Relaxed structures: R-3m PdCoO2(01-12) on Im-3m Mo(110)

4 cells of PdCoO2(01-12) on 10 of Mo(110), with [2-201] along [3-31]; the film is strained by +1.8% and −0.3% in the plane and −0.5% along its normal. The learned potential PET-MAD placed the film on the substrate, for up to three pairs of terminations. DFT then relaxed up to 6 Å on each side of the interface, with the rest of the substrate held and the rest of the film rigid, and the same atoms of each slab alone.

The strained slab of R-3m PdCoO2(01-12) alone (20 Co, 40 O and 20 Pd atoms), relaxed in r2SCAN+rVV10:
80
Lattice="-4.5449 5.142 0 -9.0899 -5.142 0 0 0 24" pbc="T T F"
O -6.61 -2.134 6.87
O -12.291 0.437 6.87
O -5.474 0.437 6.87
O -4.338 3.008 6.87
Pd -9.479 -3.916 7.401
Co -11.878 -1.284 7.377
Pd -8.342 -1.345 7.401
Co -5.061 -1.284 7.377
Pd -7.206 1.226 7.401
Co -10.742 1.287 7.377
Co -3.925 1.287 7.377
Pd -6.07 3.797 7.401
O -10.169 -0.506 7.804
O -3.351 -0.506 7.804
O -9.033 2.065 7.804
O -2.215 2.065 7.804
O -12.197 -1.144 9.183
O -5.379 -1.144 9.183
O -11.06 1.427 9.183
O -4.243 1.427 9.183
Pd -8.289 -2.905 9.684
Co -10.558 -0.334 9.654
Pd -7.152 -0.334 9.684
Co -3.741 -0.334 9.654
Co -9.422 2.237 9.654
Pd -6.016 2.237 9.684
Co -2.604 2.237 9.654
Pd -4.88 4.808 9.684
O -10.06 -2.093 10.165
O -8.924 0.477 10.165
O -2.106 0.477 10.165
O -7.787 3.049 10.165
O -5.299 -2.719 11.496
O -10.98 -0.148 11.496
O -4.163 -0.148 11.496
O -3.027 2.423 11.496
Pd -8.211 -4.48 11.998
Co -10.482 -1.906 11.997
Pd -7.075 -1.909 11.998
Co -3.664 -1.906 11.997
Co -9.345 0.665 11.997
Pd -5.939 0.662 11.998
Co -2.528 0.665 11.997
Pd -4.803 3.233 11.998
O -9.987 -3.665 12.509
O -8.851 -1.094 12.509
O -2.034 -1.094 12.509
O -7.715 1.477 12.509
O -10.905 -1.72 13.828
O -4.087 -1.72 13.828
O -9.769 0.851 13.828
O -2.951 0.851 13.828
Co -10.413 -3.476 14.345
Pd -6.997 -3.477 14.311
Pd -12.679 -0.906 14.311
Co -9.276 -0.905 14.345
Pd -5.861 -0.906 14.311
Co -2.459 -0.905 14.345
Co -8.14 1.666 14.345
Pd -4.725 1.665 14.311
O -8.777 -2.664 14.824
O -7.641 -0.093 14.824
O -0.824 -0.093 14.824
O -6.505 2.478 14.824
O -9.659 -0.734 16.219
O -2.841 -0.734 16.219
O -8.523 1.837 16.219
O -1.705 1.837 16.219
Co -9.081 -2.53 16.63
Pd -5.809 -2.465 16.601
Co -7.945 0.041 16.63
Co -1.127 0.041 16.63
Pd -11.49 0.106 16.601
Pd -4.673 0.106 16.601
Co -6.809 2.612 16.63
Pd -3.536 2.677 16.601
O -8.676 -4.248 17.145
O -7.539 -1.677 17.145
O -6.403 0.894 17.145
O -5.267 3.465 17.145
